Relaxed surfaces of CrTi2N3 (Immm)

Miller indices refer to the conventional cell with roughly a = 3.0 Å, b = 8.9 Å, c = 4.2 Å. A slab's termination, or an adsorbate's site, needn't be the most stable one. Unless it was free, the lattice is the bulk crystal's, which may come from another functional.

A (001) slab with H added as an adsorbate (15 Cr, 1 H, 45 N and 30 Ti atoms, net moment 33.8 μB), relaxed in r2SCAN with the first 54 atoms held:
91
Lattice="8.9351 0 0 -2.9784 8.8952 0 0 0 23.1237" pbc="T T F"
Cr 0 0 6.079
Cr 2.978 0 6.079
Cr 5.957 0 6.079
N 1.489 1.517 6.071
N 4.468 1.517 6.071
N 7.446 1.517 6.071
N -1.489 4.448 6.058
N 1.489 4.448 6.058
N 4.468 4.448 6.058
N -1.489 7.378 6.071
N 1.489 7.378 6.071
N 4.468 7.378 6.071
Ti 0 2.958 6.218
Ti 2.978 2.958 6.218
Ti 5.957 2.958 6.218
Ti 0 5.937 6.218
Ti 2.978 5.937 6.218
Ti 5.957 5.937 6.218
N 0 0 8.228
N 2.978 0 8.228
N 5.957 0 8.228
Ti 1.489 1.402 8.211
Ti 4.468 1.402 8.211
Ti 7.446 1.402 8.211
N 0 2.993 8.194
N 2.978 2.993 8.194
N 5.957 2.993 8.194
Cr -1.489 4.448 8.176
Cr 1.489 4.448 8.176
Cr 4.468 4.448 8.176
N 0 5.903 8.194
N 2.978 5.903 8.194
N 5.957 5.903 8.194
Ti -1.489 7.493 8.211
Ti 1.489 7.493 8.211
Ti 4.468 7.493 8.211
Cr 0 0 10.312
Cr 2.978 0 10.312
Cr 5.957 0 10.312
N 1.489 1.466 10.312
N 4.468 1.466 10.312
N 7.446 1.466 10.312
Ti 0 3.016 10.312
Ti 2.978 3.016 10.312
Ti 5.957 3.016 10.312
N -1.489 4.448 10.312
N 1.489 4.448 10.312
N 4.468 4.448 10.312
Ti 0 5.879 10.312
Ti 2.978 5.879 10.312
Ti 5.957 5.879 10.312
N -1.489 7.429 10.312
N 1.489 7.429 10.312
N 4.468 7.429 10.312
N 0 0 12.403
N 2.98 0 12.395
N 5.956 0 12.395
Ti 1.487 1.401 12.413
Ti 4.468 1.405 12.412
Ti 7.448 1.401 12.413
N 0 2.994 12.429
N 2.976 2.991 12.43
N 5.958 2.992 12.43
Cr -1.489 4.448 12.446
Cr 1.489 4.448 12.444
Cr 4.468 4.447 12.444
N -0.002 5.904 12.43
N 2.981 5.904 12.43
N 5.957 5.901 12.429
Ti -1.492 7.494 12.413
Ti 1.489 7.49 12.412
Ti 4.47 7.494 12.413
Ti 0 2.958 14.404
Ti 2.98 2.962 14.405
Ti 5.956 2.963 14.405
Ti 0 5.933 14.405
Ti 2.977 5.933 14.405
Ti 5.957 5.938 14.404
Cr 2.977 0 14.539
Cr 5.958 0 14.539
N 1.491 1.517 14.524
N 7.445 1.517 14.525
N -1.488 7.378 14.525
N 4.466 7.378 14.524
Cr 0 0 14.638
N 4.467 1.517 14.551
N -1.489 4.448 14.563
N 1.489 4.448 14.562
N 4.467 4.447 14.562
N 1.489 7.378 14.551
H 0 0 16.253

A (001) slab (15 Cr, 45 N and 30 Ti atoms, net moment 34.8 μB), relaxed in r2SCAN with the first 54 atoms held:
90
Lattice="8.9351 0 0 -2.9784 8.8952 0 0 0 23.1237" pbc="T T F"
Cr 0 0 6.079
Cr 2.978 0 6.079
Cr 5.957 0 6.079
N 1.489 1.517 6.071
N 4.468 1.517 6.071
N 7.446 1.517 6.071
N -1.489 4.448 6.058
N 1.489 4.448 6.058
N 4.468 4.448 6.058
N -1.489 7.378 6.071
N 1.489 7.378 6.071
N 4.468 7.378 6.071
Ti 0 2.958 6.218
Ti 2.978 2.958 6.218
Ti 5.957 2.958 6.218
Ti 0 5.937 6.218
Ti 2.978 5.937 6.218
Ti 5.957 5.937 6.218
N 0 0 8.228
N 2.978 0 8.228
N 5.957 0 8.228
Ti 1.489 1.402 8.211
Ti 4.468 1.402 8.211
Ti 7.446 1.402 8.211
N 0 2.993 8.194
N 2.978 2.993 8.194
N 5.957 2.993 8.194
Cr -1.489 4.448 8.176
Cr 1.489 4.448 8.176
Cr 4.468 4.448 8.176
N 0 5.903 8.194
N 2.978 5.903 8.194
N 5.957 5.903 8.194
Ti -1.489 7.493 8.211
Ti 1.489 7.493 8.211
Ti 4.468 7.493 8.211
Cr 0 0 10.312
Cr 2.978 0 10.312
Cr 5.957 0 10.312
N 1.489 1.466 10.312
N 4.468 1.466 10.312
N 7.446 1.466 10.312
Ti 0 3.016 10.312
Ti 2.978 3.016 10.312
Ti 5.957 3.016 10.312
N -1.489 4.448 10.312
N 1.489 4.448 10.312
N 4.468 4.448 10.312
Ti 0 5.879 10.312
Ti 2.978 5.879 10.312
Ti 5.957 5.879 10.312
N -1.489 7.429 10.312
N 1.489 7.429 10.312
N 4.468 7.429 10.312
N 0 0 12.396
N 2.979 0 12.397
N 5.957 0 12.397
Ti 1.489 1.404 12.412
Ti 4.468 1.404 12.412
Ti 7.447 1.404 12.412
N 0 2.992 12.43
N 2.978 2.992 12.43
N 5.957 2.993 12.43
Cr -1.489 4.448 12.446
Cr 1.489 4.448 12.446
Cr 4.468 4.447 12.446
N 0 5.902 12.43
N 2.979 5.903 12.43
N 5.957 5.903 12.43
Ti -1.49 7.491 12.412
Ti 1.489 7.492 12.412
Ti 4.468 7.491 12.412
Ti 0.001 2.96 14.405
Ti 2.978 2.96 14.405
Ti 5.957 2.961 14.405
Ti 0 5.935 14.405
Ti 2.979 5.935 14.405
Ti 5.956 5.936 14.405
Cr 0 0 14.541
Cr 2.978 0 14.543
Cr 5.957 0 14.543
N 1.489 1.516 14.552
N 4.468 1.516 14.552
N 7.446 1.516 14.552
N -1.489 4.448 14.564
N 1.489 4.447 14.564
N 4.467 4.448 14.564
N -1.489 7.379 14.552
N 1.489 7.379 14.552
N 4.467 7.379 14.552
